Relaxed crystal structures

Mg4HfN4 (Cmcm), relaxed in r2SCAN:
{"group": "Cmcm", "cell": {"a": 8.711, "b": 7.9, "c": 6.734}, "sites": [["Mg", "8e", 0.1564, 0, 0], ["Mg", "8g", 0.3505, 0.2266, 0.25], ["Hf", "4c", 0, 0.3434, 0.25], ["N", "8f", 0, 0.204, 0.9896], ["N", "8g", 0.2105, 0.468, 0.25]]}

Mg4HfN4 (P2/m), relaxed in r2SCAN:
{"group": "P2/m", "cell": {"a": 6.313, "b": 3.293, "c": 5.472, "beta": 87.93}, "sites": [["Hf", "1a", 0, 0, 0], ["Mg", "2m", 0.3855, 0, 0.7989], ["Mg", "2n", 0.8064, 0.5, 0.6196], ["N", "2m", 0.297, 0, 0.1967], ["N", "2n", 0.8581, 0.5, 0.2401]]}

Mg4HfN4 (R-3m), relaxed in r2SCAN:
{"group": "R-3m", "cell": {"a": 3.279, "c": 32.847}, "sites": [["Hf", "3a", 0, 0, 0], ["Mg", "6c", 0, 0, 0.4104], ["Mg", "6c", 0, 0, 0.1955], ["N", "6c", 0, 0, 0.2973], ["N", "6c", 0, 0, 0.1193]]}

Be4HfN4 (I4/m), relaxed in r2SCAN:
{"group": "I4/m", "cell": {"a": 7.048, "c": 2.835}, "sites": [["Hf", "2a", 0, 0, 0], ["Be", "8h", 0.1797, 0.3523, 0], ["N", "8h", 0.4179, 0.2489, 0]]}

Mg4HfN4 (I-4), relaxed in r2SCAN:
{"group": "I-4", "cell": {"a": 7.554, "c": 5.146}, "sites": [["Hf", "2a", 0, 0, 0], ["Mg", "8g", 0.2538, 0.1239, 0.5635], ["N", "8g", 0.1051, 0.1873, 0.2453]]}

Mg4HfN4 (P-3m1), relaxed in r2SCAN:
{"group": "P-3m1", "cell": {"a": 3.362, "c": 11.495}, "sites": [["Hf", "1a", 0, 0, 0], ["Mg", "2d", "2/3", "1/3", 0.2155], ["Mg", "2d", "1/3", "2/3", 0.4184], ["N", "2d", "1/3", "2/3", 0.1027], ["N", "2d", "2/3", "1/3", 0.3828]]}

Be4HfN4 (P-3m1), relaxed in r2SCANh:
{"group": "P-3m1", "cell": {"a": 3.016, "c": 9.686}, "sites": [["Hf", "1a", 0, 0, 0], ["Be", "2d", "2/3", "1/3", 0.2324], ["Be", "2d", "1/3", "2/3", 0.4301], ["N", "2d", "1/3", "2/3", 0.1328], ["N", "2d", "2/3", "1/3", 0.3908]]}

Mg4HfN4 (P-43m), relaxed in r2SCAN:
{"group": "P-43m", "cell": {"a": 4.887}, "sites": [["Hf", "1a", 0, 0, 0], ["Mg", "3c", 0, 0.5, 0.5], ["Mg", "1b", 0.5, 0.5, 0.5], ["N", "4e", 0.2536, 0.2536, 0.2536]]}

Mg4HfN4 (P-1), relaxed in r2SCAN:
{"group": "P-1", "cell": {"a": 5.61, "b": 5.575, "c": 8.368, "alpha": 81.8, "beta": 70.4, "gamma": 67.69}, "sites": [["Mg", "2i", 0.0073, 0.2561, 0.4175], ["Mg", "2i", 0.2637, 0.2417, 0.9991], ["Mg", "2i", 0.3311, 0.7192, 0.7856], ["Mg", "2i", 0.4468, 0.2613, 0.571], ["Hf", "2i", 0.1094, 0.7276, 0.2204], ["N", "2i", 0.0852, 0.5031, 0.804], ["N", "2i", 0.1969, 1.0045, 0.6028], ["N", "2i", 0.3155, 0.5182, 0.3825], ["N", "2i", 0.3365, 0.8444, 0.0004]]}

Ca4HfN4 (Cmcm), relaxed in r2SCAN:
{"group": "Cmcm", "cell": {"a": 9.356, "b": 9.169, "c": 7.122}, "sites": [["Ca", "8e", 0.1608, 0, 0], ["Ca", "8g", 0.3459, 0.2133, 0.25], ["Hf", "4c", 0, 0.3358, 0.25], ["N", "8f", 0, 0.2061, 0.0055], ["N", "8g", 0.1915, 0.4494, 0.25]]}

Sr4HfN4 (P-1), relaxed in r2SCAN:
{"group": "P-1", "cell": {"a": 6.469, "b": 6.451, "c": 9.76, "alpha": 85.72, "beta": 69.34, "gamma": 67.52}, "sites": [["Sr", "2i", 0.0658, 0.23, 0.3908], ["Sr", "2i", 0.2866, 0.2544, 0.9785], ["Sr", "2i", 0.2608, 0.7626, 0.8249], ["Sr", "2i", 0.4476, 0.2711, 0.57], ["Hf", "2i", 0.1071, 0.7152, 0.2419], ["N", "2i", 0.0524, 0.4827, 0.8051], ["N", "2i", 0.1801, 0.031, 0.6146], ["N", "2i", 0.3102, 0.5185, 0.3658], ["N", "2i", 0.2644, 0.878, 0.0702]]}
